Relaxed structures: Pnma NaMgF3(101) on R-3m RbLaO2(10-14)

1 cell of NaMgF3(101) on 2 of RbLaO2(10-14), with [010] along [1-210]; the film is strained by +2.8% and −1.4% in the plane and −0.3% along its normal. The learned potential PET-MAD placed the film on the substrate, for up to three pairs of terminations. DFT then relaxed up to 6 Å on each side of the interface, with the rest of the substrate held and the rest of the film rigid, and the same atoms of each slab alone.

The interface (60 F, 14 La, 20 Mg, 20 Na, 28 O and 14 Rb atoms), relaxed in r2SCAN+rVV10:
156
Lattice="7.4447 0 0 0 7.7844 0 0 0 50.4" pbc="T T F"
Rb 0.004 4.903 7.45
Rb 3.726 4.903 7.45
O 1.86 7.276 7.652
O 5.582 7.276 7.652
La 3.721 0.943 7.768
La 7.443 0.943 7.768
O 1.861 2.611 7.95
O 5.583 2.611 7.95
O 0.003 1.218 10.092
O 3.725 1.218 10.092
La 1.858 2.841 10.319
La 5.581 2.841 10.319
Rb 1.865 6.656 10.387
Rb 5.587 6.656 10.387
O 0 4.396 10.598
O 3.722 4.396 10.598
O 1.861 2.97 12.81
O 5.583 2.97 12.81
Rb 0 0.664 13.048
Rb 3.722 0.664 13.048
La 0 4.557 13.048
La 3.722 4.557 13.048
O 1.861 6.144 13.286
O 5.583 6.144 13.286
O 0 4.75 15.498
O 3.722 4.75 15.498
Rb 1.861 2.445 15.736
Rb 5.583 2.445 15.736
La 1.861 6.337 15.736
La 5.583 6.337 15.736
O 0 0.139 15.973
O 3.722 0.139 15.973
O 1.861 6.53 18.185
O 5.583 6.53 18.185
La 0 0.332 18.423
La 3.722 0.332 18.423
Rb 0 4.224 18.423
Rb 3.722 4.224 18.423
O 1.861 1.919 18.661
O 5.583 1.919 18.661
O 3.724 0.52 20.828
O 0.002 0.515 20.853
La 1.86 2.074 21.131
La 5.584 2.074 21.131
Rb 1.822 5.945 21.072
Rb 5.627 5.943 21.071
O 0.001 3.615 21.428
O 3.724 3.672 21.363
O 1.948 2.251 23.634
O 5.498 2.251 23.634
Rb 3.723 7.647 23.552
Rb 0.002 7.658 23.692
La 3.723 3.903 23.752
O 1.788 5.396 23.82
O 5.658 5.396 23.82
La 0 3.843 23.857
F 0.001 1.739 25.553
F 2.203 7.751 25.677
F 5.242 7.75 25.677
Mg 1.871 1.878 25.755
Mg 5.575 1.877 25.756
F 3.723 5.345 25.808
Mg 1.855 5.814 25.828
Mg 5.591 5.814 25.828
F 3.723 2.334 26.027
F 1.511 3.837 26.136
F 5.936 3.837 26.137
F 0.001 6.176 26.1
Na 3.724 7.776 27.56
F 1.575 1.561 27.726
F 5.873 1.56 27.726
Na 3.725 4.025 27.663
F 2.203 6.077 27.781
F 5.243 6.076 27.782
Na 0.003 3.532 27.878
Na 0.003 7.568 27.945
F 0.002 5.434 29.155
F 2.24 3.749 29.337
F 5.207 3.748 29.337
F 3.724 1.304 29.398
Mg 1.865 1.806 29.658
Mg 5.583 1.806 29.657
Mg 1.852 5.693 29.663
Mg 5.596 5.693 29.663
F 0.002 2.296 29.895
F 1.488 7.646 29.994
F 5.959 7.645 29.994
F 3.724 5.946 30.157
Na 3.725 3.849 31.296
Na 3.724 0.062 31.392
F 1.47 5.27 31.545
F 5.978 5.266 31.544
F 2.256 2.11 31.57
F 5.193 2.108 31.57
Na 0.002 7.314 31.724
Na 0.003 3.529 31.821
F 0.002 1.442 32.935
F 2.229 7.519 33.09
F 5.221 7.517 33.088
F 3.724 5.077 33.18
Mg 1.863 1.679 33.444
Mg 5.585 1.68 33.444
Mg 1.863 5.572 33.444
Mg 5.586 5.57 33.444
F 0.002 6.066 33.709
F 1.498 3.626 33.799
F 5.951 3.625 33.8
F 3.724 1.918 33.952
Na 3.725 7.615 35.069
Na 3.724 3.829 35.165
F 5.978 1.248 35.318
F 1.47 1.252 35.318
F 2.256 5.876 35.344
F 5.193 5.875 35.343
Na 0.002 3.296 35.497
Na 0.003 7.295 35.594
F 0.002 5.208 36.708
F 2.229 3.501 36.863
F 5.221 3.499 36.861
F 3.724 1.059 36.953
Mg 1.863 1.554 37.217
Mg 5.586 1.552 37.217
Mg 1.863 5.446 37.218
Mg 5.585 5.446 37.217
F 0.002 2.048 37.482
F 1.498 7.392 37.572
F 5.951 7.391 37.573
F 3.724 5.684 37.725
Na 3.725 3.595 38.827
Na 3.722 7.584 38.937
F 5.191 1.847 39.134
F 2.252 1.85 39.135
F 1.466 5.028 39.095
F 5.978 5.023 39.095
Na 0.002 7.103 39.263
Na 0.004 3.29 39.368
F 0.001 1.223 40.558
F 3.723 4.868 40.681
F 2.239 7.291 40.661
F 5.205 7.289 40.66
Mg 1.894 1.431 41.031
Mg 5.551 1.43 41.03
Mg 1.86 5.348 41.001
Mg 5.588 5.345 41
F 0.001 5.834 41.219
F 1.516 3.388 41.367
F 5.925 3.386 41.37
F 3.722 1.73 41.585
Na 3.721 3.791 42.647
Na 3.73 7.32 42.666
F 1.496 1.048 42.925
F 5.945 1.042 42.924
Na 7.443 2.722 42.89
F 2.194 5.591 42.907
F 5.253 5.587 42.908
Na 0.001 7.153 42.975

The strained slab of Pnma NaMgF3(101) alone (60 F, 20 Mg and 20 Na atoms), relaxed in r2SCAN+rVV10:
100
Lattice="7.4447 0 0 0 7.7844 0 0 0 32" pbc="T T F"
F 0.004 1.87 7.125
F 3.726 5.461 7.345
F 2.087 7.732 7.521
F 5.364 7.731 7.522
Mg 1.787 1.857 7.785
Mg 5.665 1.857 7.786
Mg 1.903 5.809 7.824
Mg 5.548 5.808 7.825
F 0.003 5.992 7.926
F 3.726 2.057 7.988
F 1.701 3.835 8.097
F 5.751 3.834 8.098
Na 3.726 0.065 9.323
Na 3.726 3.932 9.417
F 1.446 1.53 9.659
F 6.008 1.529 9.66
Na 0.006 3.603 9.733
F 2.272 6.104 9.697
F 5.175 6.101 9.697
Na 0.007 7.494 9.831
F 0.003 5.468 11.03
F 3.726 1.319 11.242
F 2.243 3.747 11.203
F 5.207 3.745 11.204
Mg 1.856 1.806 11.564
Mg 5.596 1.805 11.563
Mg 1.872 5.686 11.569
Mg 5.579 5.686 11.568
F 0.004 2.322 11.831
F 1.502 7.641 11.907
F 5.95 7.64 11.908
F 3.725 5.928 12.106
Na 3.727 3.842 13.196
Na 3.726 0.056 13.292
F 1.472 5.264 13.445
F 5.98 5.26 13.444
F 2.258 2.104 13.47
F 5.195 2.102 13.47
Na 0.004 7.308 13.623
Na 0.005 3.523 13.721
F 0.004 1.435 14.835
F 2.231 7.512 14.99
F 5.223 7.511 14.988
F 3.726 5.07 15.08
Mg 1.865 1.673 15.344
Mg 5.587 1.673 15.344
Mg 1.865 5.566 15.344
Mg 5.588 5.564 15.344
F 0.004 6.06 15.608
F 1.5 3.62 15.699
F 5.953 3.619 15.699
F 3.726 1.911 15.852
Na 3.727 7.609 16.969
Na 3.726 3.822 17.065
F 1.472 1.246 17.218
F 5.98 1.242 17.217
F 2.258 5.87 17.244
F 5.195 5.868 17.243
Na 0.004 3.29 17.397
Na 0.005 7.289 17.494
F 0.004 5.202 18.608
F 2.231 3.494 18.763
F 5.223 3.493 18.761
F 3.726 1.052 18.853
Mg 1.865 1.548 19.117
Mg 5.588 1.546 19.117
Mg 1.865 5.439 19.117
Mg 5.587 5.439 19.117
F 0.004 2.042 19.382
F 1.5 7.386 19.472
F 5.953 7.385 19.473
F 3.726 5.678 19.625
Na 3.727 3.589 20.727
Na 3.724 7.578 20.837
F 2.254 1.844 21.035
F 5.193 1.841 21.034
F 1.468 5.021 20.995
F 5.98 5.017 20.995
Na 0.003 7.097 21.163
Na 0.006 3.283 21.268
F 0.002 1.216 22.458
F 3.725 4.862 22.581
F 2.24 7.285 22.561
F 5.207 7.282 22.56
Mg 1.896 1.425 22.931
Mg 5.553 1.424 22.93
Mg 1.862 5.341 22.901
Mg 5.59 5.339 22.9
F 0.003 5.827 23.119
F 1.518 3.382 23.267
F 5.927 3.38 23.269
F 3.724 1.724 23.485
Na 3.723 3.785 24.547
Na 3.732 7.314 24.566
F 1.498 1.041 24.825
F 5.947 1.036 24.824
Na 0 2.716 24.79
F 2.196 5.585 24.807
F 5.255 5.581 24.808
Na 0.003 7.146 24.875

The interface (60 F, 14 La, 20 Mg, 20 Na, 28 O and 14 Rb atoms), relaxed in r2SCAN+rVV10:
156
Lattice="7.4447 0 0 0 7.7844 0 0 0 50.4" pbc="T T F"
Rb 0.004 4.903 6.966
Rb 3.726 4.903 6.966
O 1.86 7.276 7.168
O 5.582 7.276 7.168
La 3.721 0.943 7.283
La 7.443 0.943 7.283
O 1.861 2.611 7.466
O 5.583 2.611 7.466
O 0.003 1.218 9.608
O 3.725 1.218 9.608
La 1.858 2.841 9.834
La 5.581 2.841 9.834
Rb 1.865 6.656 9.902
Rb 5.587 6.656 9.902
O 0 4.396 10.113
O 3.722 4.396 10.113
O 1.861 2.97 12.325
O 5.583 2.97 12.325
Rb 0 0.664 12.563
Rb 3.722 0.664 12.563
La 0 4.557 12.563
La 3.722 4.557 12.563
O 1.861 6.144 12.801
O 5.583 6.144 12.801
O 0 4.75 15.013
O 3.722 4.75 15.013
Rb 1.861 2.445 15.251
Rb 5.583 2.445 15.251
La 1.861 6.337 15.251
La 5.583 6.337 15.251
O 0 0.139 15.489
O 3.722 0.139 15.489
O 1.861 6.53 17.701
O 5.583 6.53 17.701
La 0 0.332 17.939
La 3.722 0.332 17.939
Rb 0 4.224 17.939
Rb 3.722 4.224 17.939
O 1.861 1.919 18.176
O 5.583 1.919 18.176
O 3.728 0.516 20.38
O 7.441 0.516 20.38
La 1.862 2.099 20.632
La 5.584 2.088 20.647
Rb 1.862 5.989 20.613
Rb 5.584 5.992 20.633
O 3.729 3.693 20.89
O 7.441 3.693 20.89
O 1.863 2.261 23.041
O 5.586 2.284 23.117
La 0.01 3.89 23.295
La 3.714 3.889 23.296
Rb 0.052 7.725 23.256
Rb 3.679 7.725 23.255
O 1.863 5.381 23.549
O 5.585 5.378 23.529
Na 5.587 1.934 25.586
F 0.286 3.378 25.746
F 3.44 3.379 25.747
Na 5.585 6.208 25.676
F 4.107 0.275 25.809
F 7.064 0.272 25.809
Na 1.865 1.71 25.927
Na 1.863 5.44 25.919
F 1.864 7.399 27.102
F 4.058 5.669 27.276
F 7.113 5.668 27.277
F 5.586 3.232 27.431
Mg -0.001 3.715 27.665
Mg 3.728 3.716 27.666
Mg 0.017 7.631 27.664
Mg 3.711 7.632 27.664
F 1.864 4.202 27.891
F 0.363 1.782 28.052
F 3.364 1.783 28.053
F 5.586 0.029 28.185
Na 5.588 5.766 29.302
Na 5.588 1.955 29.392
F 0.406 7.187 29.546
F 3.322 7.19 29.547
F 7.068 4.049 29.573
F 4.104 4.051 29.573
Na 1.863 1.461 29.738
Na 1.866 5.439 29.811
F 1.865 3.369 30.948
F 4.092 1.661 31.103
F 7.084 1.66 31.102
F 5.587 7.004 31.193
Mg 0.004 3.607 31.457
Mg 3.726 3.607 31.458
Mg 0.004 7.497 31.457
Mg 3.726 7.5 31.457
F 1.865 0.209 31.722
F 0.369 5.552 31.813
F 3.361 5.553 31.812
F 5.587 3.845 31.965
Na 5.588 1.758 33.082
Na 5.587 5.756 33.178
F 0.396 3.176 33.331
F 3.333 3.179 33.331
F 4.119 0.019 33.357
F 7.056 0.017 33.356
Na 1.865 5.224 33.51
Na 1.866 1.438 33.608
F 1.865 7.135 34.721
F 4.092 5.428 34.877
F 7.084 5.426 34.875
F 5.587 2.986 34.966
Mg 0.004 3.479 35.23
Mg 3.726 3.482 35.231
Mg 0.004 7.373 35.23
Mg 3.726 7.373 35.231
F 1.865 3.975 35.495
F 0.369 1.534 35.586
F 3.361 1.535 35.586
F 5.587 7.611 35.739
Na 5.588 5.524 36.856
Na 5.587 1.738 36.952
F 4.119 3.785 37.13
F 7.056 3.784 37.13
F 0.396 6.942 37.104
F 3.333 6.945 37.105
Na 1.865 1.205 37.283
Na 1.866 5.205 37.381
F 1.865 3.118 38.471
F 4.085 1.407 38.669
F 7.086 1.405 38.669
F 5.588 6.732 38.739
Mg 0.011 3.36 39.002
Mg 3.72 3.361 39.002
Mg 3.734 7.241 39.006
Mg 7.442 7.24 39.006
F 1.865 7.722 39.332
F 0.378 5.3 39.366
F 3.349 5.301 39.363
F 5.587 3.58 39.543
Na 5.593 1.552 40.732
Na 5.589 5.447 40.834
F 0.41 2.947 40.874
F 3.314 2.954 40.875
F 4.141 7.515 40.912
F 7.031 7.511 40.913
Na 1.868 1.198 41.249
Na 1.865 5.113 41.155
F 3.886 5.213 42.489
F 7.285 5.212 42.489
F 1.865 6.992 42.605
F 5.586 3.058 42.665
Mg 0.041 3.235 42.741
Mg 3.687 3.236 42.743
Mg 3.805 7.191 42.78
Mg 7.368 7.192 42.782
F 0.215 1.315 43.054
F 3.509 1.315 43.051
F 1.864 3.571 43.236
F 5.586 7.172 43.45

The strained slab of Pnma NaMgF3(101) alone (60 F, 20 Mg and 20 Na atoms), relaxed in r2SCAN+rVV10:
100
Lattice="7.4447 0 0 0 7.7844 0 0 0 32" pbc="T T F"
Na 5.592 1.906 7.117
F 4.095 0.231 7.184
F 7.085 0.228 7.183
F 0.342 3.437 7.194
F 3.391 3.44 7.195
Na 5.589 6.334 7.211
Na 1.869 1.715 7.424
Na 1.867 5.247 7.447
F 1.867 7.314 8.52
F 4.076 5.658 8.73
F 7.102 5.657 8.73
F 5.589 3.204 8.888
Mg 0.004 3.695 9.095
Mg 3.729 3.695 9.095
Mg 0.036 7.614 9.068
Mg 3.698 7.615 9.068
F 1.867 4.175 9.411
F 5.59 0.03 9.547
F 0.382 1.752 9.454
F 3.352 1.753 9.454
Na 5.591 5.755 10.73
Na 5.59 1.932 10.831
F 4.118 4.024 11.006
F 7.06 4.023 11.006
F 0.399 7.189 10.969
F 3.336 7.192 10.969
Na 1.867 1.46 11.166
Na 1.869 5.445 11.265
F 1.868 3.36 12.377
F 4.095 1.653 12.533
F 7.086 1.651 12.531
F 5.59 6.995 12.623
Mg 0.006 3.598 12.887
Mg 3.729 3.598 12.887
Mg 0.007 7.489 12.886
Mg 3.729 7.491 12.887
F 1.868 0.2 13.151
F 0.372 5.544 13.242
F 3.363 5.544 13.242
F 5.59 3.836 13.395
Na 5.591 1.749 14.512
Na 5.59 5.747 14.608
F 4.122 0.01 14.786
F 7.059 0.009 14.786
F 0.399 3.167 14.76
F 3.336 3.17 14.761
Na 1.867 5.215 14.94
Na 1.869 1.429 15.037
F 1.868 7.126 16.151
F 4.095 5.419 16.306
F 7.086 5.418 16.304
F 5.59 2.977 16.396
Mg 0.007 3.47 16.66
Mg 3.729 3.473 16.66
Mg 0.006 7.364 16.66
Mg 3.729 7.364 16.66
F 1.868 3.967 16.924
F 0.372 1.526 17.015
F 3.363 1.526 17.015
F 5.59 7.602 17.168
Na 5.591 5.515 18.285
Na 5.59 1.729 18.381
F 0.399 6.933 18.533
F 3.336 6.937 18.534
F 4.122 3.777 18.559
F 7.059 3.775 18.559
Na 1.867 1.197 18.713
Na 1.869 5.196 18.81
F 1.868 3.109 19.9
F 4.088 1.398 20.098
F 7.089 1.397 20.098
F 5.59 6.723 20.168
Mg 0.014 3.352 20.431
Mg 3.722 3.352 20.431
Mg 0 7.231 20.435
Mg 3.737 7.232 20.436
F 0.381 5.292 20.795
F 3.352 5.293 20.792
F 1.868 7.713 20.762
F 5.59 3.572 20.973
Na 5.595 1.543 22.162
F 0.413 2.938 22.304
F 3.316 2.946 22.305
Na 5.592 5.439 22.263
F 4.144 7.506 22.341
F 7.034 7.502 22.342
Na 1.868 5.104 22.585
Na 1.871 1.189 22.678
F 3.889 5.204 23.918
F 7.288 5.203 23.918
F 1.867 6.983 24.034
F 5.589 3.049 24.094
Mg 0.044 3.226 24.171
Mg 3.69 3.227 24.173
Mg 3.808 7.182 24.209
Mg 7.371 7.183 24.211
F 0.218 1.307 24.483
F 3.511 1.306 24.481
F 1.866 3.562 24.666
F 5.589 7.163 24.88
